Relaxed surfaces of MgNbO3 (R3c)

Miller indices refer to the conventional cell with roughly a = 5.3 Å, c = 14.1 Å. A slab's termination, or an adsorbate's site, needn't be the most stable one. Unless it was free, the lattice is the bulk crystal's, which may come from another functional.

A (0001) slab (6 Mg, 6 Nb and 18 O atoms, net moment 6 μB), relaxed in r2SCAN with the first 10 atoms held:
30
Lattice="5.2132 0 0 -2.6066 4.5147 0 0 0 28.333" pbc="T T F"
Nb 0 3.01 12.096
O -0.736 1.405 13.072
O 1.758 3.175 13.072
O -1.021 4.45 13.072
Mg 2.607 1.505 13.884
Nb 0 0 14.449
O 3.456 0.165 15.425
O 1.021 1.44 15.425
O 3.343 2.91 15.425
Mg 0 3.01 16.237
Nb 0 0 7.767
O 1.801 0.062 8.347
O 4.259 1.529 8.347
O 1.76 2.924 8.347
Mg 0 3.01 9.288
Nb 2.607 1.505 9.628
O 0.855 1.677 10.72
O -1.582 2.936 10.72
O 0.727 4.417 10.72
Mg 0 0 11.521
Nb 2.607 1.505 16.775
O -0.852 1.662 17.769
O 1.593 2.946 17.769
O -0.741 4.421 17.769
Mg 0 0 18.765
Nb 0 3.01 19.197
O 0.731 1.496 20.032
O -1.677 3.133 20.032
O 0.945 4.4 20.032
Mg 2.607 1.505 20.251

A (01-12) slab (6 Mg, 6 Nb and 18 O atoms, net moment 6 μB), relaxed in r2SCAN with the first 10 atoms held:
30
Lattice="5.2132 0 0 0 5.5861 0 0 0 24.6996" pbc="T T F"
O 1.87 2.763 11.193
O 0.736 5.556 11.193
Mg 2.607 0.708 11.547
Mg 0 3.501 11.547
O 4.192 1.971 12.432
O 3.628 4.764 12.432
Nb 0 0.373 13.119
Nb 2.607 3.166 13.119
O 1.758 1.284 13.506
O 0.849 4.077 13.506
O 3.374 2.363 7.6
O 4.446 5.156 7.6
Mg 2.705 0.458 7.887
Mg 5.115 3.251 7.887
O 1.014 1.684 8.583
O 1.593 4.477 8.583
Nb 5.2 0.106 9.288
Nb 2.62 2.899 9.288
O 3.462 0.951 9.794
O 4.358 3.744 9.794
O 4.452 0.287 14.988
O 3.368 3.08 14.988
Mg 2.565 1.048 15.361
Mg 0.042 3.841 15.361
O 1.039 2.301 16.256
O 1.568 5.094 16.256
Nb 5.127 0.739 16.898
Nb 2.692 3.532 16.898
O 3.55 1.785 17.286
O 4.27 4.578 17.286

A (10-14) slab (8 Mg, 8 Nb and 24 O atoms, net moment 6 μB), relaxed in r2SCAN with the first 18 atoms held:
40
Lattice="5.2132 0 0 0 7.6408 0 0 0 25.9023" pbc="T T F"
O 4.364 0.744 10.956
O 0.849 4.564 10.956
Mg 0 2.56 11.344
Mg 0 6.38 11.344
Nb 2.607 0.273 11.826
Nb 2.607 4.093 11.826
O 1.87 2.138 12.045
O 3.343 5.958 12.045
O 4.192 3.296 12.951
O 1.021 7.117 12.951
O 3.456 0.48 13.736
O 1.758 4.301 13.736
Mg 2.607 2.296 14.125
Mg 2.607 6.117 14.125
Nb 0 0.009 14.607
Nb 0 3.83 14.607
O 0.736 1.874 14.826
O 4.477 5.695 14.826
O 4.189 3.786 7.597
O 3.453 0.889 8.177
O 1.688 4.898 8.222
Mg 2.676 2.853 8.506
Mg 2.588 6.633 8.655
Nb 0.034 4.395 8.903
Nb 5.099 0.634 9.026
O 0.791 2.445 9.222
O 4.462 6.19 9.267
O 3.631 3.518 10.242
O 1.541 7.382 10.207
O 1.553 6.815 15.706
O 3.602 2.935 15.752
O 4.294 0.197 16.586
Mg 5.197 1.941 16.823
O 0.532 3.996 16.815
Mg 5.039 5.925 17.016
Nb 2.422 3.679 17.079
O 3.191 5.347 17.43
Nb 2.337 7.451 17.436
O 1.865 1.762 17.568
O 1.043 6.696 18.419

A (10-17) slab (12 Mg, 12 Nb and 36 O atoms, net moment 10 μB), relaxed in r2SCAN with the first 24 atoms held:
60
Lattice="5.2132 0 0 -2.6066 11.5377 0 0 0 26.2898" pbc="T T F"
O -0.849 8.084 11.133
Mg 0 9.939 11.073
Nb 0 0.006 11.171
O 3.628 3.212 11.534
O 1.87 9.699 11.855
Mg 0 6.232 11.994
O 0.849 4.376 12.054
Nb 2.607 7.836 12.092
O -1.021 11.042 12.455
O 3.343 5.991 12.776
Mg 0 2.524 12.914
O 4.364 0.668 12.975
Nb 2.607 4.128 13.013
O 1.021 7.334 13.376
O 1.87 2.283 13.696
Mg 2.607 10.354 13.835
Nb 2.607 0.42 13.933
O -1.758 8.498 13.896
O 4.192 3.626 14.296
O 0.736 10.113 14.617
O 1.758 4.79 14.816
Mg 2.607 6.646 14.756
Nb 0 8.25 14.854
O -1.585 11.456 15.217
O 1.753 11.118 7.458
O 1.861 1.237 8.025
Mg -0.038 1.27 8.019
O 3.438 7.555 8.353
Mg 2.608 9.414 8.419
Nb 0.093 11.149 8.401
O 4.301 2.761 8.86
O 0.758 9.27 9.137
Mg 2.548 5.866 9.292
Nb -0.125 7.457 9.274
O 1.688 4.068 9.386
O -1.571 10.59 9.687
Mg 2.616 2.249 9.922
O -0.787 5.526 9.969
O 3.404 0.259 10.168
Nb 0.032 3.745 10.188
O 1.523 6.91 10.64
O 0.753 1.876 10.839
Mg 2.585 2.898 15.645
O -0.708 6.431 15.553
O 3.432 1.062 15.799
Nb -0.013 4.497 15.862
O 1.634 7.777 16.133
O 0.676 2.668 16.37
Nb 0.144 0.804 16.696
Mg -0.004 10.8 16.667
O -0.823 8.936 16.756
O 3.488 4.02 17.057
O 1.843 10.515 17.255
Mg 0.044 7.204 17.545
O 0.84 5.329 17.59
Nb 2.485 8.734 17.611
O 1.422 0.349 17.874
Nb 2.631 5.248 18.19
O 3.524 6.871 18.335
O 1.282 8.127 18.802
